Relaxed surfaces of BaAsReO7 (P21)

Miller indices refer to the conventional cell with roughly a = 5.9 Å, b = 4.7 Å, c = 11.8 Å, beta = 93.8°. A slab's termination, or an adsorbate's site, needn't be the most stable one. Unless it was free, the lattice is the bulk crystal's, which may come from another functional.

A (110) slab (6 As, 6 Ba, 42 O and 6 Re atoms), relaxed in r2SCAN with the first 28 atoms held:
60
Lattice="7.4043 0 0 -0.6733 11.8684 0 0 0 27.5989" pbc="T T F"
O 5.964 0.026 11.493
O 2.647 3.84 11.583
O 6.224 8.122 11.701
As 0.24 0.148 12.072
O 3.618 1.02 12.353
O 3.438 10.018 12.395
O 0.125 4.547 12.451
O 3.757 7.16 12.512
O 0.438 1.688 12.576
As 3.907 11.574 12.555
O 0.047 10.674 12.887
O 4.949 3.578 13.407
O 1.146 7.861 13.494
O 4.861 11.655 14.056
Ba 2.276 2.697 14.241
O 2.419 5.439 14.34
O 5.998 6.105 14.273
Ba 6.009 8.84 14.539
Re 5.747 4.447 14.684
Re 2.007 7.06 14.771
O 2.465 11.734 15.087
O -0.179 3.68 15.177
O 3.398 7.962 15.294
As 4.145 11.856 15.665
O 0.792 0.86 15.946
O 4.704 4.387 16.044
O 0.613 9.858 15.988
O 0.931 6.999 16.106
O 1.335 0.211 7.993
O 6.063 0.731 8.663
As 6.572 11.509 8.829
O 6.61 9.897 9
As 2.516 0.428 9.269
O 3.093 1.938 9.324
O 2.665 10.953 9.663
O 0.357 3.625 9.854
O 3.989 8.015 9.904
O 0.894 0.165 10.389
O 1.41 6.177 10.526
Ba 5.175 2.811 10.709
O 5.269 5.616 10.666
Ba 1.442 8.906 10.962
Re 1.147 4.555 11.075
Re 4.829 7.219 11.172
O 5.085 1.515 16.196
As 1.115 11.425 16.304
O 4.63 10.499 16.465
O 2.16 3.476 16.915
O 5.611 7.803 17.159
Ba 6.933 2.672 17.667
Ba 2.816 8.852 17.812
O 1.936 11.405 17.754
O 6.781 5.38 18.153
O 3.084 5.891 18.156
Re 2.902 4.178 18.332
Re 6.443 7.05 18.49
O 4.408 3.423 18.729
O 0.5 7.905 18.868
O 1.766 3.843 19.577
O 5.393 7.178 19.834

A (001) slab (2 As, 2 Ba, 14 O and 2 Re atoms), relaxed in r2SCAN:
20
Lattice="4.5739 0 0 0 5.8226 0 0 0 28.3189" pbc="T T F"
O 1.219 4.913 7.911
Re 1.718 4.78 9.526
O 3.444 4.783 9.543
O 1.236 3.246 10.224
O 1.235 0.361 10.457
Ba 3.597 1.913 11.29
O 3.453 4.309 12.414
O 1.343 1.954 13.037
As 3.239 4.769 13.965
O 3.828 0.624 14.074
O 1.541 5.199 14.245
As 0.952 1.054 14.354
O 3.63 3.869 15.282
O 1.166 1.513 15.905
Ba 1.31 3.91 17.029
O 3.521 5.461 17.862
O 3.523 2.577 18.095
O 1.157 1.04 18.776
Re 4.005 1.043 18.792
O 3.506 0.909 20.408

A (101) slab (6 As, 6 Ba, 42 O and 6 Re atoms), relaxed in r2SCAN with the first 36 atoms held:
60
Lattice="4.5739 0 0 0 13.6083 0 0 0 33.0571" pbc="T T F"
O 1.235 4.99 12.413
As 0.948 0.332 12.473
O 1.338 1.919 12.633
O 1.198 7.845 12.629
O 3.541 10.22 12.973
Re 1.734 6.368 13.344
O 3.45 6.359 13.326
O 1.167 12.788 13.609
O 3.454 3.678 14.375
Re 4.021 10.098 14.64
O 1.163 10.107 14.658
O 1.254 6.246 15.011
O 3.625 0.939 15.351
O 3.485 8.621 15.355
As 3.235 2.526 15.511
O 3.522 11.476 15.571
O 1.535 2.496 16.015
Ba 1.305 13.046 16.27
Ba 3.592 6.278 16.787
O 3.822 3.219 17.042
As 0.948 3.19 17.546
O 1.235 7.847 17.486
O 1.338 4.777 17.706
O 1.198 10.703 17.702
O 3.541 13.078 18.046
Re 1.734 9.225 18.417
O 3.45 9.216 18.399
O 1.167 2.038 18.682
O 3.454 6.535 19.448
O 1.163 12.965 19.731
Re 4.021 12.956 19.713
O 1.254 9.103 20.084
O 3.625 3.797 20.425
O 3.485 11.478 20.428
O 3.522 0.726 20.644
As 3.235 5.383 20.584
O 3.548 7.291 7.96
O 3.439 1.247 9.632
Re 4.018 7.3 9.59
O 1.162 7.434 9.632
O 3.628 11.894 10.134
O 3.556 5.81 10.372
O 3.49 8.776 10.403
As 3.246 13.464 10.457
O 1.531 13.275 10.947
Ba 1.296 10.221 11.167
Ba 3.572 3.409 11.743
O 3.805 0.299 12.102
O 1.518 5.416 20.956
Ba 1.285 2.306 21.314
Ba 3.583 9.103 21.89
O 3.818 6.049 22.11
As 0.96 5.86 22.6
O 1.203 10.548 22.654
O 1.269 13.514 22.685
O 1.341 7.43 22.923
O 1.153 4.469 23.425
O 3.449 11.89 23.426
Re 1.731 12.023 23.467
O 1.261 12.033 25.097

A (11-1) slab (6 As, 6 Ba, 42 O and 6 Re atoms), relaxed in r2SCAN with the first 22 atoms held:
60
Lattice="7.4043 0 0 -3.4988 12.2471 0 0 0 26.7977" pbc="T T F"
O -2.543 12.135 11.382
O 0.125 4.87 11.933
O 1.146 8.344 11.958
O 5.964 0.266 12.344
Ba -1.395 9.586 12.67
As 0.24 0.553 12.862
O 3.618 1.469 12.874
O 0.438 2.173 12.891
O 4.949 4.224 13.131
O -1.406 6.893 13.218
Re 2.007 7.952 13.414
As 4.58 0.271 13.453
O 2.419 6.276 13.477
O 3.398 8.968 13.649
O 0.613 10.984 13.757
O -2.778 11.756 14.034
Re 5.747 5.429 14.098
Ba 2.276 3.626 14.188
O 0.931 8.286 14.708
O -0.179 4.84 14.793
O 5.535 0.789 14.864
O 4.704 5.771 15.416
O 0.411 10.784 8.068
O 3.854 7.48 8.509
O -2.113 11.446 8.826
Ba 1.394 8.768 9.277
As -0.36 11.599 9.284
O 6.378 0.455 9.482
O 3.343 0.981 9.471
O 0.242 3.342 9.61
O 1.408 5.911 9.633
O 5.041 5.27 9.798
Re 4.711 6.966 9.91
As 3.959 11.557 9.896
O -1.197 7.836 10.07
O 3.484 10.035 10.338
Ba 5.016 2.51 10.4
Re 1.099 4.488 10.562
O -0.156 10.682 10.695
O 2.594 3.826 11.165
O 3.738 7.292 11.3
O 2.978 0.59 15.567
O -1.883 8.797 15.574
As 1.26 0.36 15.783
O 0.641 1.871 15.889
As 4.564 1.031 16.328
Ba 2.635 9.826 16.472
O 4.516 2.649 16.617
O 1.918 4.605 16.741
O -2.62 11.387 16.778
Re -1.238 8.522 17.152
O -0.751 6.859 17.334
Ba -0.882 4.238 17.358
O 2.59 7.277 17.432
O 0.139 9.524 17.449
O 1.558 12.173 17.413
Re 2.564 5.641 17.983
O -2.5 8.878 18.266
O 4.148 5.127 18.457
O 1.463 5.478 19.289

A (013) slab (8 As, 8 Ba, 56 O and 8 Re atoms), relaxed in r2SCAN with the first 35 atoms held:
80
Lattice="5.8226 0 0 -0.8562 18.1347 0 0 0 29.9913" pbc="T T F"
Re 3.915 13.801 12.481
As 1.049 2.881 12.632
O 2.427 14.665 12.717
O 3.492 17.824 12.771
O 5.198 2.34 12.904
O 0.949 11.838 12.887
O -0.516 14.769 12.866
O 1.072 9.064 13.12
O 3.894 12.503 13.601
As 4.773 0.876 13.809
O 4.017 9.675 13.881
O 1.474 3.736 13.956
O 5.482 6.659 13.975
O 2.539 6.792 14.099
O 0.625 0.528 14.305
Ba 3.919 4.339 14.865
O 1.111 16.407 14.89
Re 1.052 6.9 14.988
Ba 1.047 13.551 15.033
O 3.855 1.433 15.051
Re 3.915 10.34 15.471
As 0.193 17.555 15.622
O 2.427 11.204 15.707
O 3.492 14.363 15.761
O 0.949 8.377 15.877
O -0.516 11.308 15.857
O 4.341 17.014 15.895
O 1.072 5.603 16.11
O 3.894 9.042 16.592
As 3.917 15.549 16.8
O 1.474 0.275 16.947
O 4.017 6.214 16.871
O 5.482 3.198 16.965
O 2.539 3.331 17.089
O -0.231 15.201 17.295
O 3.823 16.513 7.679
O 0.005 0.783 8.531
O 1.497 4.807 8.472
Re 4.049 17.527 9.023
As 1.123 6.273 9.141
Ba 2.061 2.392 9.263
O 4.418 3.453 9.635
O 2.48 18.042 9.617
O 5.413 6.086 10.084
O 2.197 7.047 10.116
O 4.922 16.679 10.249
As 4.901 4.53 10.775
O 4.015 13.247 10.874
O -0.375 10.084 10.999
O 2.45 10.245 11.043
O 0.698 3.981 11.277
O 1.919 1.704 11.858
O 3.936 4.968 12.022
Ba 3.882 7.932 12.01
Re 1.015 10.359 11.991
Ba 1.057 16.927 12.22
O 1.14 12.944 17.744
Ba 3.814 0.932 17.943
Re 1.051 3.459 17.991
O 2.967 16.134 18.007
Ba 0.985 10.024 18.171
Re 3.9 6.857 18.49
As 0.191 14.001 18.561
O 2.436 7.763 18.685
O 0.936 4.93 18.829
O 4.36 13.477 18.803
O 5.252 7.876 18.859
O 1.111 2.167 19.139
O 3.211 10.958 19.101
O 3.871 5.546 19.587
O 4.568 17.9 19.787
O 0.665 14.835 19.894
As 4.095 12.064 19.964
O -0.178 11.483 20.144
O 1.627 17.86 20.323
Ba 3.132 15.471 20.627
Re 0.011 18.01 20.992
O 3.368 12.891 21.198
O 0.723 1.295 21.909
O -0.297 16.675 22.042

A (21-2) slab (10 As, 10 Ba, 70 O and 10 Re atoms), relaxed in r2SCAN with the first 54 atoms held:
100
Lattice="10.8437 0 0 2.6667 12.5751 0 0 0 30.0878" pbc="T T F"
O 11.99 6.621 12.255
Ba 4.517 10.244 12.286
O 2.871 1.945 12.54
O 6.58 5.686 12.535
O 7.247 9.245 12.531
O 12.635 9.41 12.456
O 7.955 0.8 12.771
O 9.236 5 12.829
O 10.025 8.533 12.752
O 5.354 0.976 12.893
O 3.815 4.842 12.924
O 13.438 12.336 12.925
Ba 1.004 4.025 13.146
O 4.555 7.61 13.068
As 3.692 0.904 13.507
O 6.792 3.112 13.807
O 5.946 11.927 13.8
As 6.749 1.481 13.879
Re 4.157 6.19 13.967
Re 7.624 9.051 14.215
O 8.131 7.439 14.571
Ba 11.502 11.063 14.601
O 3.388 10.063 14.847
O 8.776 10.228 14.771
O 9.856 2.764 14.856
O 2.721 6.504 14.851
O 4.096 1.619 15.087
O 5.377 5.818 15.145
O 6.166 9.351 15.067
O 6.913 0.579 15.241
O 1.496 1.795 15.209
O 10.8 5.66 15.24
O 11.54 8.429 15.384
Ba 7.989 4.843 15.461
As 10.677 1.722 15.823
O 10.265 0.17 16.116
O 2.934 3.93 16.123
As 2.89 2.299 16.194
Re 11.143 7.009 16.282
Re 3.765 9.869 16.531
O 4.273 8.257 16.886
Ba 7.644 11.881 16.917
O 4.918 11.046 17.087
O 5.997 3.582 17.171
O 9.707 7.322 17.167
O 10.373 10.881 17.163
O 11.081 2.437 17.403
O 2.307 10.169 17.383
O 8.481 2.613 17.525
O 1.519 6.636 17.46
O 3.054 1.397 17.556
O 6.941 6.478 17.556
O 7.681 9.247 17.7
Ba 4.13 5.662 17.777
O 4.351 7.492 7.863
Re 4.661 7.438 9.535
O 5.983 8.53 9.912
O 5.029 5.793 9.981
O 11.107 8.433 10.226
Ba 8.577 9.393 10.245
O 6.737 1.343 10.323
O 3.275 8.002 10.39
O 9.371 0.303 10.518
O 7.74 4.11 10.585
O 3.914 12.297 10.611
O 8.525 6.808 10.744
As 7.758 0.291 11.077
Ba 5.202 3.258 11.15
O 9.883 11.295 11.161
As 10.951 0.574 11.476
O 11.012 2.234 11.558
Re 8.037 5.418 11.658
Re 11.496 8.235 11.901
O 6.422 0.92 18.149
As 6.809 2.505 18.129
O 9.931 4.695 18.541
As 9.86 3.057 18.556
Re 7.241 7.833 18.614
Re 10.367 10.678 18.893
O 2.335 3.827 19.11
Ba 3.054 12.325 19.167
O 10.886 9.074 19.285
O 5.779 8.173 19.426
As 2.985 2.371 19.45
O 8.778 10.958 19.465
O 7.115 3.141 19.723
O 11.434 11.796 19.658
O 4.647 2.399 19.783
O 2.918 7.204 19.789
O 8.459 7.439 19.783
O 10.074 2.102 19.853
Ba 11.015 6.559 19.99
O 5.21 5.118 20.059
O 2.266 1.127 20.199
O 3.264 10.001 20.447
As 5.694 3.687 20.683
Re 3.041 8.387 21.073
O 12.347 8.24 21.856
O 5.84 3.279 22.222
O 4.268 7.996 22.176

A (011) slab (6 As, 6 Ba, 42 O and 6 Re atoms), relaxed in r2SCAN with the first 24 atoms held:
60
Lattice="5.8226 0 0 -0.8562 12.7083 0 0 0 29.7899" pbc="T T F"
O 1.111 11.206 12.655
As 0.193 12.563 12.761
Re 1.052 4.51 12.948
O 0.949 6.232 13.037
O 4.341 12.214 13.255
O 3.894 7.154 13.355
O 1.474 1.233 13.527
Ba 3.919 2.192 14.045
Ba 1.047 8.754 14.125
O 3.492 9.812 14.385
O 1.072 3.894 14.549
As 3.917 11.348 14.743
O 4.017 4.791 14.933
O -0.231 11.274 15.344
O 2.999 12.424 15.576
O 2.427 7 15.824
O 5.307 7.162 15.907
Re 3.915 6.126 16.022
O 5.482 2.174 16.435
O 2.539 2.35 16.482
O 1.111 9.56 16.922
As 0.193 10.917 17.028
Re 1.052 2.864 17.215
O 0.949 4.586 17.305
O 2.327 5.772 7.729
As 1.006 1.233 8.081
O 5.388 5.384 8.092
O 0.695 12.388 8.256
O 1.934 2.495 8.62
Re 0.981 6.157 8.716
O 0.791 7.885 8.829
O 5.262 1.38 8.995
Ba 3.786 3.882 9.847
O 3.529 11.545 9.941
Ba 1.081 10.432 9.973
O 1.32 5.451 10.264
As 4.841 0.351 10.385
O 4.167 6.499 10.622
O 0.656 0.196 11.053
O 3.88 1.367 11.251
O 2.496 8.631 11.438
O -0.498 8.861 11.64
Re 3.972 7.779 11.765
O 5.497 3.829 12.128
O 2.553 3.982 12.239
O 4.369 10.562 17.507
O 3.906 5.524 17.619
O 0.661 12.304 17.762
Ba 3.92 0.6 18.313
Ba 0.938 7.142 18.559
O 1.065 2.238 18.807
O 3.173 8.446 18.842
As 4.042 9.832 19.15
O 3.967 3.082 19.336
O -0.28 9.329 19.672
O 3.293 11.117 19.871
O 2.406 5.388 20.043
O 5.238 5.535 20.139
Re 3.863 4.501 20.355
O 3.833 3.989 21.978
